Relaxed surfaces of TaZn2N3 (Cmc21)

Miller indices refer to the conventional cell with roughly a = 9.9 Å, b = 5.7 Å, c = 5.4 Å. A slab's termination, or an adsorbate's site, needn't be the most stable one. Unless it was free, the lattice is the bulk crystal's, which may come from another functional.

A (100) slab (18 N, 6 Ta and 12 Zn atoms), relaxed in r2SCAN:
36
Lattice="5.3764 0 0 0 5.7331 0 0 0 28.069" pbc="T T F"
N 0.661 1.886 7.594
N 3.35 3.847 7.594
Zn 2.549 2.112 7.733
Zn 5.237 3.621 7.733
Ta 0.047 0.95 9.108
N 3.44 0.914 9.109
N 0.752 4.819 9.109
Ta 2.735 4.783 9.108
N 0.641 1.868 10.694
N 3.329 3.865 10.694
Zn 2.665 1.968 10.84
Zn 5.354 3.765 10.84
Zn 5.356 0.916 12.34
Zn 2.667 4.817 12.34
N 3.328 0.983 12.469
N 0.639 4.75 12.469
Ta 2.719 1.896 14.035
N 0.738 1.981 14.035
Ta 0.031 3.837 14.035
N 3.426 3.752 14.035
N 3.328 0.983 15.6
N 0.639 4.75 15.6
Zn 5.356 0.916 15.729
Zn 2.667 4.817 15.729
Zn 2.665 1.968 17.229
Zn 5.354 3.765 17.229
N 0.641 1.868 17.375
N 3.329 3.865 17.375
Ta 0.047 0.95 18.961
N 3.44 0.914 18.96
N 0.752 4.819 18.96
Ta 2.735 4.783 18.961
Zn 2.549 2.112 20.336
Zn 5.237 3.621 20.336
N 0.661 1.886 20.475
N 3.35 3.847 20.475
